Relaxed structures: AlTa on amorphous HfO2

The learned potential PET-MAD made the oxide and the electrode by melting and quenching. DFT then relaxed the atoms toward forces of 0.1 eV/Å.

A periodic stack of oxide and electrode (Al35Hf42O84Ta35), relaxed in r2SCAN:
196
Lattice="10.5 0 0 0 10.5 0 0 0 26.6972" pbc="T T T"
Hf 4.554 10.283 0.022
Hf 6.043 4.054 0.167
O 7.872 5.254 0.437
Hf 1.151 1.337 0.468
Hf 7.757 1 0.627
O 9.635 1.851 0.722
Hf 10.456 8.444 0.763
O 6.114 2.372 1.339
O 1.153 9.99 1.298
O 8.856 9.719 1.542
O 6.234 10.337 1.482
O 9.991 4.433 1.736
O 2.274 5.071 1.814
O 1.493 7.511 1.753
O 3.846 9.599 1.795
O 7.006 7.4 1.869
O 5.916 4.846 2.091
O 9.578 7.125 2.228
O 1.251 2.212 2.356
Hf 7.98 5.483 2.539
Hf 0.794 5.881 2.892
Hf 2.272 8.966 2.904
O 7.92 3.424 2.985
O 4.098 1.484 3.092
Hf 8.223 8.532 3.084
Hf 5.749 3.145 3.223
Hf 5.264 10.331 3.251
Hf 9.921 3.123 3.358
Hf 2.489 2.421 3.909
O 9.265 1.316 4.02
O 9.515 5.204 3.955
O 1.421 10.327 3.988
O 6.454 1.401 4.067
O 1.235 4.123 4.18
O 3.95 8.903 4.219
O 7.66 6.716 4.29
O 1.394 7.322 4.324
O 6.788 9.325 4.271
O 4.124 3.578 4.497
O 9.466 8.859 4.77
O 6.712 4.125 5.108
Hf 10.465 0.273 5.262
O 1.212 1.93 5.397
Hf 7.655 2.106 5.505
O 9.27 3.383 5.6
Hf 8.375 5.46 5.736
O 4.842 6.109 5.846
Hf 4.105 7.856 5.926
Hf 0.448 7.516 6.109
Hf 7.651 9.039 6.181
O 8.401 0.36 6.301
Hf 4.87 4.184 6.346
Hf 0.769 3.712 6.428
O 10.449 5.584 6.387
O 5.981 2.275 6.668
O 5.659 8.851 6.708
O 0.681 9.44 6.679
O 2.753 3.957 6.84
O 8.656 7.383 6.79
O 2.414 7.25 6.886
Al 3.644 0.619 8.149
Al 1.259 9.864 8.309
Al 5.964 2.289 8.449
Al 0.195 1.908 8.619
Al 7.609 4.588 8.647
Al 3.063 6.928 8.605
Al 5.418 9.026 8.578
Ta 2.795 3.406 8.85
Ta 8.044 7.245 9.005
Al 7.625 10.156 9.477
Al 0.447 7.692 9.726
Ta 4.983 4.536 9.793
Ta 8.261 2.35 10.074
Al 2.26 1.069 10.218
Ta 9.762 5.406 10.445
Ta 2.966 8.986 10.395
Ta 10.274 10.339 10.486
Ta 4.963 0.854 10.565
Ta 5.285 7.285 10.66
Ta 2.482 5.633 10.763
Ta 0.732 2.974 11.056
Ta 7.2 5.49 11.357
Ta 8.37 8.227 11.625
Al 6.174 2.998 11.817
Ta 3.361 3.052 12.03
Al 7.395 0.539 12.084
Ta 0.521 8.008 12.441
Al 5.013 9.305 12.433
Ta 8.877 3.251 12.467
Al 4.725 5.34 12.566
Ta 2.437 0.143 12.693
Al 0.851 5.033 12.833
Al 3.178 7.531 12.923
Ta 10.015 0.393 13.045
Al 8.941 6.116 13.3
Ta 4.957 1.272 13.529
Ta 6.399 7.212 13.725
Al 1.249 2.411 13.755
Ta 6.819 4.28 14.37
Ta 8.899 8.675 14.49
Al 7.882 1.736 14.604
Al 4.156 3.51 14.617
Al 6.502 9.974 14.56
Al 1.218 9.289 14.809
Ta 9.724 3.96 14.931
Ta 0.503 6.712 14.978
Al 1.937 4.47 15.263
Ta 4.004 8.935 15.339
Al 2.968 1.141 15.688
Ta 10.408 0.909 15.794
Al 4.912 6.175 15.812
Ta 8.11 6.242 15.955
Ta 5.679 1.815 16.317
Ta 6.501 8.323 16.589
Al 7.915 0.161 16.883
Ta 2.263 6.424 17.02
Al 9.952 8.467 16.989
Ta 8.696 2.74 17.078
Ta 3.718 3.974 17.211
Al 6.44 4.295 17.267
Ta 1.234 2.838 17.396
Al 10.19 5.248 17.389
Ta 2.038 9.652 17.48
Al 4.882 10.209 17.735
Ta 4.227 7.714 18.115
Al 10.28 0.627 18.519
Al 3.308 1.559 18.595
O 6.677 4.696 19.056
Hf 7.008 6.744 19.123
Al 1.28 7.697 19.065
Al 2.051 4.845 19.301
Al 10.085 3.419 19.411
O 5.107 7.175 19.899
O 8.306 7.874 20.115
O 9.963 0.06 20.26
O 3.059 1.378 20.494
Hf 1.787 10.097 20.497
O 6.884 1.578 20.622
Hf 6.867 3.675 20.781
O 9.101 3.776 20.835
O 0.901 8.075 20.759
O 6.14 9.594 21.042
Hf 8.075 0.07 21.087
O 2.539 4.951 21.189
O 3.619 9.625 21.306
O 4.967 3.016 21.358
Hf 5.043 0.821 21.545
O 6.664 5.546 21.55
Hf 9.592 7.77 21.627
Hf 4.806 8.123 21.663
Hf 2.934 2.997 21.783
O 0.885 2.799 22.408
O 9.1 6.086 22.474
O 8.363 9.131 22.543
O 8.881 1.169 22.642
O 1.247 10.34 22.557
O 7.626 3.571 22.816
Hf 9.711 4.136 22.798
O 6.467 0.648 23.126
O 3.754 1.459 23.108
Hf 2.631 5.753 23.145
O 2.936 7.81 23.146
O 4.842 6.264 23.174
O 0.095 8.124 23.407
Hf 0.161 1.257 23.46
Hf 6.769 5.418 23.522
O 5.361 8.81 23.476
O 0.736 5.372 23.565
O 3.18 3.879 23.656
Hf 7.142 9.364 24.145
Hf 7.445 2.088 24.258
O 7.413 7.272 24.269
Hf 1.683 9.135 24.252
O 9.591 2.736 24.478
O 5.883 3.573 24.569
O 8.7 5.008 24.682
Hf 9.917 6.716 24.698
Hf 4.105 2.431 24.907
Hf 4.492 7.484 24.853
O 0.824 0.376 25.17
O 2.946 6.192 25.218
O 8.014 0.284 25.413
O 3.406 9.133 25.477
O 5.587 1.168 25.574
O 0.867 8.075 25.72
O 5.671 6.015 25.828
O 5.926 8.735 25.976
O 7.681 2.846 26.209
O 0.249 5.612 26.225
O 8.924 7.871 26.151
O 1.134 3.213 26.259
O 3.131 1.24 26.404
Hf 9.566 3.888 26.401
O 4.011 3.827 26.462
Hf 2.215 4.879 26.609
Hf 7.138 7.175 26.625

A periodic stack of oxide and electrode (Al35Hf42O84Ta35), relaxed in r2SCAN:
196
Lattice="10.5 0 0 0 10.5 0 0 0 26.9085" pbc="T T T"
Hf 2.69 2.256 0.136
O 9.402 0.043 0.228
O 6.48 4.851 0.159
Hf 2.561 7.63 0.189
O 8.829 2.753 0.255
O 1.153 6.042 0.508
Hf 6.88 2.803 0.584
O 4.152 6.278 0.881
O 0.951 8.638 0.863
O 4.678 2.487 1.005
O 8.873 7.923 1.042
Hf 5.051 0.381 1.208
O 3.97 9.017 1.3
O 9.069 5.427 1.42
O 6.595 9.321 1.564
Hf 0.52 10.454 1.594
Hf 10.164 3.75 1.755
Hf 5.422 7.553 1.796
O 2.647 0.801 1.899
O 2.439 3.563 1.913
Hf 4.304 4.369 1.917
O 6.817 1.433 2.097
Hf 0.115 6.925 2.062
O 6.296 3.865 2.448
O 0.376 1.934 2.532
O 2.159 7.304 2.558
O 7.048 6.822 2.725
O 9.186 10.479 2.776
Hf 8.131 8.768 2.985
O 0.389 5.097 3.131
O 8.69 3.316 3.238
O 4.889 0.391 3.252
Hf 3.2 9.737 3.382
O 4.459 5.52 3.536
O 1.114 9.747 3.452
Hf 2.16 2.553 3.725
O 9.776 7.892 3.668
O 4.628 8.081 3.697
Hf 6.05 2.049 3.779
O 4.183 2.974 3.766
Hf 7.382 5.079 3.852
Hf 9.429 1.559 4.092
Hf 2.862 6.688 4.299
O 2.688 0.865 4.697
O 7.178 9.015 4.711
O 2.419 4.48 4.814
O 7.537 1.233 4.945
O 0.418 2.777 4.931
O 6.334 3.784 5.015
O 2.729 8.658 5.096
O 8.941 5.329 5.158
O 6.662 6.404 5.346
O 1.045 6.794 5.256
Hf 0.648 8.91 5.319
Hf 0.388 4.835 5.353
O 9.742 0.031 5.458
Hf 4.448 4.324 5.523
Hf 5.4 8.023 5.745
O 4.019 6.367 6.024
O 5.025 10.026 6.021
Hf 7.92 10.138 6.263
O 4.112 2.451 6.431
Hf 3.449 0.511 6.558
O 9.466 8.332 6.62
Hf 8.236 6.599 6.705
O 1.585 10.062 6.943
O 6.93 8.402 7.158
Ta 3.855 6.028 8.142
Al 4.059 3.161 8.17
Al 0.334 5.668 8.151
Al 7.036 2.028 8.273
Al 1.262 3.24 8.477
Al 9.842 8.275 8.464
Al 9.471 1.195 8.68
Al 1.259 10.227 8.717
Al 8.983 3.831 8.788
Ta 6.368 4.782 8.765
Al 6.261 7.707 8.756
Al 3.617 8.619 8.91
Al 4.075 0.641 9.55
Ta 8.509 6.351 9.727
Ta 1.583 7.186 9.974
Al 7.106 10.462 10.073
Al 2.868 4.454 10.482
Ta 5.601 2.846 10.563
Ta 5.047 6.122 10.717
Al 0.512 2.036 10.827
Ta 9.87 9.917 10.76
Ta 0.043 4.814 10.922
Ta 8.284 2.226 11.125
Ta 2.08 9.853 11.281
Ta 7.035 8.084 11.45
Al 4.382 8.62 11.451
Al 3.09 1.855 11.64
Ta 7.67 4.935 11.925
Al 9.933 7.362 11.901
Ta 5.486 0.615 12.243
Ta 2.377 6.584 12.372
Al 1.655 3.832 12.864
Ta 4.357 3.889 12.928
Ta 8.173 10.389 13.046
Ta 0.67 0.814 13.257
Ta 9.58 3.245 13.356
Al 5.637 6.147 13.472
Ta 6.715 2.716 13.707
Al 8.036 7.382 13.847
Ta 5.525 8.841 13.927
Al 2.674 8.979 14.009
Ta 0.143 5.827 14.167
Ta 3.703 1.25 14.253
Ta 10.359 8.861 14.341
Al 7.731 5.003 14.821
Ta 3.155 5.989 14.821
Ta 1.853 3.059 15.389
Ta 6.07 0.612 15.546
Ta 9.408 1.194 15.492
Al 7.993 9.248 15.658
Ta 4.966 3.924 15.774
Ta 1.632 0.188 15.911
Ta 6.131 7.155 15.986
Al 9.719 3.925 16.129
Ta 9.3 6.918 16.307
Ta 1.558 7.918 16.517
Ta 4.138 9.19 16.463
Al 7.298 2.807 16.625
Al 1.213 5.35 16.82
Al 3.862 1.502 16.99
Ta 10.098 9.614 17.409
Al 3.88 6.354 17.452
Al 7.138 5.263 17.553
Al 0.674 1.966 17.732
Al 7.858 0.467 17.784
Al 3.048 3.839 17.866
Ta 7.556 8.164 18.208
Al 2.237 10.05 18.476
Al 5.432 10.064 18.666
Al 0.13 7.437 18.845
O 7.973 6.08 18.942
O 2.291 0.347 20.132
O 7.22 8.105 20.287
O 10.304 6.629 20.395
O 5.205 10.15 20.514
Hf 0.914 2.036 20.644
Hf 8.112 6.373 20.932
O 9.642 1.882 21.332
O 1.507 3.838 21.339
O 6.518 5.2 21.251
O 4.167 2.47 21.43
Hf 3.644 0.419 21.641
Hf 6.711 9.323 21.782
Hf 5.71 3.614 22.018
Hf 0.906 5.851 21.976
O 2.748 6.505 22.203
O 9.319 5.277 22.308
O 8.697 9.928 22.273
O 1.87 1.443 22.386
O 6.519 0.756 22.746
O 7.797 7.643 22.766
Hf 8.525 1.385 22.924
O 7.407 3.173 22.946
O 5.277 8.396 22.886
O 2.785 9.505 22.905
Hf 2.625 3.167 23.076
O 0.397 7.494 23.145
O 4.515 4.099 23.522
O 4.066 1.065 23.656
O 1.283 4.635 23.71
Hf 3.269 7.671 23.689
Hf 9.646 8.829 23.695
Hf 8.742 4.475 23.956
O 9.639 2.695 24.189
Hf 6.498 7.591 24.392
O 0.294 10.392 24.357
Hf 2.378 0.192 24.642
O 7.184 5.573 24.722
O 4.78 6.59 24.677
Hf 5.754 0.928 24.789
O 8.307 0.584 24.854
O 2.112 2.337 24.888
O 6.258 9.47 25.08
O 2.304 6.603 25.271
O 8.568 8.078 25.273
O 6.091 2.875 25.451
Hf 5.154 4.739 25.457
O 2.889 8.933 25.475
O 9.69 5.345 25.552
Hf 1.28 4.935 25.722
Hf 10.008 1.497 25.833
O 3.991 0.793 26.177
O 3.388 4.164 26.294
O 1.28 0.733 26.641
Hf 7.746 9.493 26.641
O 6.557 0.773 26.747
O 6.541 7.509 26.702
Hf 8.152 6.253 26.752
O 0.737 3.261 26.878

A periodic stack of oxide and electrode (Al35Hf42O84Ta35), relaxed in r2SCAN:
196
Lattice="10.5 0 0 0 10.5 0 0 0 26.7227" pbc="T T T"
O 2.873 7.854 0.257
Hf 4.993 5.317 0.466
Hf 1.228 0.868 0.599
O 7.504 9.084 0.678
O 9.453 0.639 0.757
Hf 8.165 3.51 0.82
O 9.414 7.271 0.81
O 7.121 5.235 0.977
Hf 4.025 2.366 1.094
O 5.495 0.785 1.179
O 0.68 9.318 1.215
O 5.329 7.159 1.342
O 1.986 2.939 1.415
Hf 1.098 7.247 1.4
Hf 7.374 7.247 1.467
Hf 4.115 9.026 1.524
O 2.892 0.108 1.558
O 9.753 3.204 2.105
O 4.386 4.259 2.052
O 7.408 2.204 2.214
O 0.742 1.099 2.676
Hf 9.173 1.175 2.728
O 1.099 5.682 2.742
O 2.651 7.995 2.867
O 4.306 1.987 3.107
O 7.76 10.281 3.089
Hf 6.091 0.975 3.208
O 0.042 7.987 3.213
O 7.414 7.636 3.336
O 4.934 9.638 3.303
Hf 1.197 9.707 3.427
Hf 0.922 3.353 3.456
O 7.97 5.224 4.024
Hf 4.521 3.743 4.138
O 2.596 4.299 4.221
O 4.877 5.739 4.325
Hf 2.695 6.382 4.261
Hf 9.995 6.389 4.34
O 9.972 10.215 4.457
O 8.992 2.056 4.552
O 6.368 2.874 4.747
O 10.203 4.352 4.712
Hf 7.954 9.169 4.818
O 2.528 10.198 4.857
O 1.131 2.058 5.062
Hf 6.657 6.412 5.066
O 6.311 0.268 5.177
Hf 4.47 9.401 5.301
Hf 8.301 3.762 5.369
O 1.144 6.596 5.358
O 8.69 7.37 5.482
O 6.215 8.321 5.522
O 3.553 7.639 5.711
O 4.03 2.676 5.865
Hf 9.776 1.022 6.152
Hf 2.456 1.359 6.354
Hf 5.76 1.745 6.491
O 7.027 5.005 6.483
O 8.611 9.912 6.637
O 4.23 0.329 6.705
O 8.092 2.162 6.946
O 0.866 0.338 7.236
Al 3.852 6.942 7.394
Al 0.722 3.529 8.178
Ta 6.07 5.44 8.26
Al 8.232 9.343 8.317
Al 3.426 4.588 8.419
Al 5.695 8.316 8.521
Al 9.187 5.114 8.564
Al 8.284 2.254 8.831
Al 0.417 0.55 9.014
Al 1.706 6.942 9.032
Al 5.59 2.72 9.115
Al 6.255 0.278 9.322
Al 2.527 2.198 9.705
Ta 7.562 7.064 9.934
Al 10.095 8.122 9.872
Ta 3.513 9.39 9.92
Ta 4.122 6.855 10.378
Ta 7.385 4.393 10.464
Al 1.868 4.784 10.733
Ta 10.279 2.796 10.834
Ta 8.914 10.316 10.869
Ta 4.506 4.091 10.972
Al 9.84 5.583 11.131
Ta 4.396 1.062 11.32
Al 1.331 0.158 11.469
Ta 6.001 9.142 11.456
Ta 7.162 1.799 11.605
Ta 1.399 7.329 11.859
Al 6.123 6.179 12.265
Ta 8.453 7.632 12.408
Ta 2.386 2.592 12.464
Ta 3.376 9.094 12.741
Al 8.484 4.01 12.898
Ta 3.425 5.655 12.89
Ta 10.07 1.565 13.202
Ta 5.662 3.637 13.369
Ta 0.772 4.477 13.371
Al 7.734 10.16 13.4
Ta 0.007 9.163 13.496
Ta 4.989 0.796 13.943
Ta 5.708 8.205 14.191
Al 1.957 0.367 14.45
Al 7.554 1.929 14.525
Al 10.059 6.57 14.573
Ta 2.26 7.425 14.645
Al 3.254 3.51 14.838
Ta 7.173 5.863 14.974
Al 8.284 8.409 15.257
Al 4.47 5.817 15.455
Ta 9.685 0.266 15.573
Ta 9.166 4.011 15.555
Ta 0.937 2.507 15.929
Al 3.875 9.343 15.894
Ta 5.729 3.154 16.083
Ta 6.395 10.421 16.143
Ta 1.422 5.287 16.274
Al 3.535 1.445 16.528
Ta 0.475 8.465 16.559
Ta 6.184 7.581 17.043
Ta 8.945 6.566 17.135
Ta 8.162 1.857 17.297
Al 3.111 7.265 17.401
Al 8.432 9.386 17.719
Al 7.335 4.59 17.811
Ta 10.125 3.938 18.018
Al 4.708 5.061 17.951
Al 0.43 0.924 18.075
Al 5.568 1.858 18.354
Al 0.661 6.588 18.494
O 1.345 0.316 19.617
Al 8.716 1.849 19.653
O 4.125 4.881 19.766
O 4.611 1.599 19.911
Hf 2.158 4.804 20.049
Hf 1.119 8.845 20.214
O 0.945 6.599 20.334
O 9.632 9.199 20.371
O 1.864 2.901 20.631
Hf 5.84 5.56 20.716
Hf 2.834 1.111 20.845
O 5.475 7.527 20.758
O 6.579 3.571 21.071
O 2.965 9.44 21.085
O 8.463 1.477 21.32
Hf 6.2 1.564 21.336
O 9.999 4.392 21.439
O 6.651 10.045 21.462
O 7.7 5.757 21.806
Hf 9.728 6.55 21.819
Hf 4.91 9.052 21.79
Hf 8.671 9.797 21.928
O 2.297 4.939 22.133
O 0.555 8.17 22.224
O 4.468 0.751 22.29
Hf 8.206 3.735 22.385
Hf 0.979 3.389 22.59
O 5.057 5.608 22.623
O 8.265 7.969 22.67
O 2.021 1.567 22.783
O 7.029 2.1 23.164
O 10.043 10.466 23.254
O 9.722 2.773 23.5
O 9.888 5.806 23.596
Hf 6.739 6.646 23.641
O 5.358 8.284 23.564
Hf 3.394 5.179 23.909
O 4.301 3.203 23.979
Hf 0.978 9.083 23.953
O 7.243 4.56 24.052
O 2.536 7.027 24.143
Hf 3.515 1.25 24.22
O 2.93 9.713 24.289
O 1.669 4.01 24.388
Hf 6.161 2.976 24.736
O 5.417 0.993 24.924
Hf 9.526 1.324 24.905
O 4.993 6.224 25.182
Hf 3.907 8.043 25.169
O 10.385 8.048 25.209
O 8.259 10.194 25.215
O 7.7 6.944 25.363
Hf 9.545 6.18 25.522
O 0.504 10.411 25.559
O 7.781 2.162 25.938
O 0.371 2.284 26.05
O 2.952 1.617 26.134
Hf 6.553 0.079 26.308
O 9.504 4.361 26.318
O 3.287 4.649 26.272
Hf 1.341 4.02 26.415
O 5.028 9.251 26.377
O 0.911 5.965 26.577
O 5.585 3.344 26.694
Hf 9.453 9.225 26.668

A periodic stack of oxide and electrode (Al35Hf42O84Ta35), relaxed in r2SCAN:
196
Lattice="10.5 0 0 0 10.5 0 0 0 27.1586" pbc="T T T"
Hf 8.443 9.107 0.094
Hf 5.47 6.621 0.156
O 4.444 10.481 0.315
O 1.717 0.017 0.485
O 9.789 7.62 0.71
O 6.739 8.351 0.731
O 1.163 4.942 0.832
O 2.006 7.684 0.906
O 6.815 0.752 1.087
O 4.734 3.019 1.081
O 4.343 8.05 1.248
O 6.82 5.411 1.278
O 3.716 5.471 1.35
O 9.194 4.428 1.539
O 10.265 1.861 1.631
O 2.327 2.797 1.679
O 9.201 9.831 1.831
Hf 5.473 9.722 2.054
Hf 0.454 3.702 2.331
Hf 2.129 0.741 2.354
Hf 8.275 1.155 2.485
Hf 3.247 7.039 2.722
Hf 10.225 8.161 2.679
O 3.946 0.358 2.805
Hf 3.93 3.734 2.8
O 7.308 2.887 2.943
Hf 7.829 4.801 3.094
O 1.175 9.599 3.132
O 1.183 6.743 3.217
O 8.911 6.651 3.32
O 6.965 10.309 3.414
O 4.49 5.503 3.647
O 4.677 8.475 3.625
O 1.95 4.247 3.744
O 1.39 1.652 4.024
O 9.613 3.905 4.069
O 9.113 1.07 4.443
O 9.489 8.887 4.506
O 4.183 2.763 4.583
O 6.9 5.752 4.747
O 2.986 7.164 4.875
Hf 0.452 10.38 4.984
Hf 1.437 5.855 5.083
Hf 8.416 7.082 5.244
Hf 4.053 9.086 5.45
Hf 7.483 10.482 5.398
Hf 2.279 2.833 5.529
O 2.303 9.893 5.642
O 5.354 0.204 5.694
Hf 4.786 5.794 5.665
Hf 9.452 2.75 5.87
O 7.149 8.507 5.864
O 3.012 4.86 5.966
O 10.337 6.737 5.994
O 7.407 1.913 6.229
O 0.713 4.042 6.278
O 0.598 1.51 6.4
Hf 5.361 2.202 6.449
O 5.432 4.233 6.802
O 4.581 7.59 6.764
O 3.36 2.235 7.108
Al 7.623 8.759 7.65
Al 8.448 4.642 7.845
Al 9.959 7.158 7.772
Ta 0.132 0.074 7.937
Al 0.927 4.436 8.104
Ta 8.031 0.851 8.369
Al 4.558 7.389 8.638
Al 3.159 2.875 8.847
Al 5.226 4.671 8.758
Al 1.461 8.314 9.191
Al 5.617 1.639 9.409
Al 9.629 2.762 9.472
Ta 7.215 6.623 9.57
Al 6.131 9.389 9.729
Ta 3.012 0.214 9.942
Ta 10.108 5.619 9.941
Ta 9.057 8.745 9.961
Ta 2.653 5.433 10.057
Ta 7.29 3.882 10.334
Ta 0.157 0.396 10.605
Ta 1.463 2.858 11.013
Ta 7.851 0.805 11.162
Ta 3.857 8.129 11.42
Ta 4.25 2.948 11.491
Ta 0.958 7.782 11.751
Al 5.201 0.28 11.861
Ta 5.759 5.504 11.998
Ta 8.613 6.489 11.965
Ta 9.121 3.315 12.302
Al 0.573 5.099 12.261
Ta 6.676 8.424 12.258
Ta 2.57 0.266 12.469
Al 9.269 9.19 12.698
Ta 3.026 5.633 12.752
Al 6.568 2.832 12.887
Ta 10.405 1.181 13.403
Al 2.529 2.836 13.612
Ta 7.329 0.256 13.871
Al 4.676 9.439 14.007
Ta 2.288 8.213 14.128
Al 7.639 5.236 14.262
Ta 10.386 6.729 14.252
Ta 5.023 6.82 14.356
Ta 4.772 1.567 14.607
Ta 0.218 3.842 14.737
Ta 4.948 4.133 14.704
Ta 7.815 8.145 15.037
Ta 2.203 0.39 15.131
Ta 8.056 2.655 15.208
Ta 10.259 9.45 15.254
Al 2.474 5.732 15.394
Al 0.018 1.592 16.261
Ta 2.677 3.06 16.378
Al 5.871 9.764 16.433
Ta 3.507 8.386 16.522
Al 8.216 0.219 16.613
Ta 9.031 6.008 16.604
Al 6.72 4.523 16.874
Al 0.944 7.453 16.888
Al 6.188 7.123 17.047
Al 6.147 1.94 17.178
Al 3.783 0.631 17.34
Al 4.193 5.364 17.311
Al 0.881 4.814 17.376
Al 9.18 3.392 17.665
Al 1.21 10.022 17.684
Al 9.11 8.606 17.798
Al 4.24 3.024 18.619
Al 0.987 2.265 18.685
Al 9.083 6.241 19.237
O 10.494 6.893 20.212
Hf 0.612 8.892 20.313
O 3.821 2.913 20.403
O 1.105 1.947 20.497
O 2.59 9.526 20.514
O 4.844 0.339 20.748
O 8.062 5.771 20.71
Hf 4.503 8.841 20.84
Hf 2.899 1.108 21.047
O 6.632 8.781 21.018
O 4.962 6.719 21.103
O 9.944 10.269 21.139
O 6.116 3.727 21.255
Hf 4.21 4.777 21.339
O 10.053 4.015 21.422
O 8.097 1.903 21.47
O 2.321 5.275 21.464
Hf 0.546 5.864 21.824
Hf 6.852 6.962 21.844
Hf 5.845 1.778 21.936
Hf 8.066 3.937 21.93
Hf 10.298 1.861 22.147
Hf 8.225 9.802 22.105
O 1.145 7.971 22.32
O 8.676 7.899 22.564
O 1.709 0.474 22.651
O 3.934 1.77 22.771
O 3.953 8.902 22.819
O 6.491 0.07 22.92
O 4.449 4.726 23.262
O 7.247 5.332 23.27
O 9.13 0.524 23.505
O 1.183 2.874 23.452
O 9.112 3.113 23.622
O 10.153 5.731 23.639
O 6.538 2.692 23.691
Hf 1.97 9.174 23.71
O 6.503 7.791 23.766
Hf 2.596 1.662 24.417
Hf 8.447 6.767 24.448
Hf 5.39 9.371 24.37
Hf 5.74 4.376 24.656
Hf 8.061 1.642 24.846
Hf 0.204 4.042 24.847
O 3.489 10.222 24.922
O 1.069 0.364 25.046
O 6.391 0.406 25.451
O 1.719 8.123 25.481
O 8.868 8.312 25.474
O 4.098 2.631 25.589
O 1.77 5.222 25.59
O 6.983 5.867 25.813
O 4.743 8.083 25.888
O 9.547 5.569 26.002
O 1.565 2.707 26.055
O 9.47 2.902 26.093
O 6.883 3.103 26.206
O 4.556 5.166 26.152
O 8.978 0.424 26.372
Hf 0.299 1.193 26.731
Hf 0.814 6.654 26.819
Hf 3.113 9.023 26.848
Hf 5.457 1.637 26.949
Hf 2.961 4.107 26.97
Hf 8.125 4.53 27.034
